Relaxed surfaces of Re7N2C (P63/mmc)

Miller indices refer to the conventional cell with roughly a = 2.8 Å, c = 33.9 Å. A slab's termination, or an adsorbate's site, needn't be the most stable one. Unless it was free, the lattice is the bulk crystal's, which may come from another functional.

A (0001) slab with CN2Re4 beyond the crystal's formula (C3N6Re18), relaxed in r2SCAN:
27
Lattice="2.8344 0 0 -1.4172 2.4547 0 0 0 58.2673" pbc="T T F"
N 0 0 7.468
Re 0 1.636 8.591
Re 0 0 10.801
C 0 1.636 12.173
Re 0 0 13.597
Re 0 1.636 15.678
N 0 0 17.123
Re 0 1.636 18.496
Re 0 0 20.653
Re 1.417 0.818 22.833
N 0 0 24.191
Re 1.417 0.818 25.657
Re 0 0 27.744
C 1.417 0.818 29.134
Re 0 0 30.524
Re 1.417 0.818 32.61
N 0 0 34.077
Re 1.417 0.818 35.434
Re 0 0 37.614
Re 0 1.636 39.771
N 0 0 41.144
Re 0 1.636 42.589
Re 0 0 44.67
C 0 1.636 46.094
Re 0 0 47.466
Re 0 1.636 49.676
N 0 0 50.799

A (0001) slab with N2Re3 beyond the crystal's formula (C2N6Re17), relaxed in r2SCAN:
25
Lattice="2.8344 0 0 -1.4172 2.4547 0 0 0 55.4467" pbc="T T F"
N 0 0 7.491
Re 1.417 0.818 8.572
Re 0 0 10.826
Re 0 1.636 12.958
N 0 0 14.335
Re 0 1.636 15.777
Re 0 0 17.861
C 0 1.636 19.26
Re 0 0 20.642
Re 0 1.636 22.731
N 0 0 24.195
Re 0 1.636 25.554
Re 0 0 27.723
Re 1.417 0.818 29.893
N 0 0 31.251
Re 1.417 0.818 32.716
Re 0 0 34.805
C 1.417 0.818 36.186
Re 0 0 37.586
Re 1.417 0.818 39.67
N 0 0 41.112
Re 1.417 0.818 42.489
Re 0 0 44.621
Re 0 1.636 46.874
N 0 0 47.955

A (0001) slab with CRe beyond the crystal's formula (C6N10Re36), relaxed in r2SCAN:
52
Lattice="2.8344 0 0 0 4.9094 0 0 0 58.2673" pbc="T T F"
N 0 4.8 7.608
Re 1.417 0.844 8.63
Re 0 3.239 8.719
Re 1.417 2.463 10.826
Re 0 4.906 10.79
C 1.417 0.821 12.173
C 0 3.282 12.207
Re 0 0.004 13.586
Re 1.417 2.454 13.607
Re 1.417 0.819 15.681
Re 0 3.279 15.679
N 0 0.005 17.13
N 1.417 2.458 17.137
Re 1.417 0.823 18.5
Re 0 3.278 18.498
Re 0 0.004 20.662
Re 1.417 2.457 20.663
Re 0 1.64 22.836
Re 1.417 4.095 22.836
N 0 0.004 24.194
N 1.417 2.459 24.194
Re 0 1.642 25.658
Re 1.417 4.096 25.659
Re 0 0.005 27.744
Re 1.417 2.46 27.744
C 0 1.642 29.134
C 1.417 4.096 29.134
Re 0 0.005 30.523
Re 1.417 2.46 30.523
Re 0 1.642 32.609
Re 1.417 4.096 32.609
N 0 0.004 34.073
N 1.417 2.459 34.073
Re 0 1.64 35.431
Re 1.417 4.095 35.431
Re 0 0.004 37.605
Re 1.417 2.457 37.604
Re 1.417 0.823 39.767
Re 0 3.278 39.769
N 0 0.005 41.137
N 1.417 2.458 41.131
Re 1.417 0.819 42.586
Re 0 3.279 42.588
Re 0 0.004 44.682
Re 1.417 2.454 44.66
C 1.417 0.821 46.094
C 0 3.282 46.06
Re 1.417 2.463 47.442
Re 0 4.906 47.477
Re 0 3.239 49.548
Re 1.417 0.844 49.637
N 0 4.8 50.659

A (0001) slab with N2Re6 beyond the crystal's formula (C4N10Re34), relaxed in r2SCAN:
48
Lattice="2.8344 0 0 0 4.9094 0 0 0 55.4467" pbc="T T F"
N 0 0.107 7.572
Re 1.417 4.07 8.567
Re 0 1.698 8.66
Re 0 0.016 10.777
Re 1.417 2.408 10.831
Re 0 3.277 12.946
Re 1.417 0.806 12.957
N 1.417 2.454 14.319
N 0 4.905 14.323
Re 1.417 0.814 15.777
Re 0 3.267 15.773
Re 1.417 2.45 17.864
Re 0 4.905 17.863
C 1.417 0.814 19.256
C 0 3.269 19.255
Re 1.417 2.45 20.643
Re 0 4.905 20.643
Re 1.417 0.815 22.731
Re 0 3.269 22.73
N 1.417 2.454 24.195
N 0 4.908 24.194
Re 1.417 0.818 25.554
Re 0 3.273 25.553
Re 0 0 27.723
Re 1.417 2.455 27.723
Re 0 1.637 29.893
Re 1.417 4.091 29.893
N 0 0.001 31.253
N 1.417 2.456 31.252
Re 0 1.64 32.716
Re 1.417 4.094 32.716
Re 0 0.004 34.803
Re 1.417 2.459 34.804
C 0 1.641 36.192
C 1.417 4.096 36.191
Re 0 0.004 37.584
Re 1.417 2.46 37.583
Re 0 1.642 39.673
Re 1.417 4.096 39.669
N 0 0.004 41.124
N 1.417 2.455 41.128
Re 0 1.633 42.5
Re 1.417 4.103 42.489
Re 1.417 2.502 44.616
Re 0 4.894 44.67
Re 0 3.211 46.787
Re 1.417 0.839 46.88
N 0 4.802 47.874
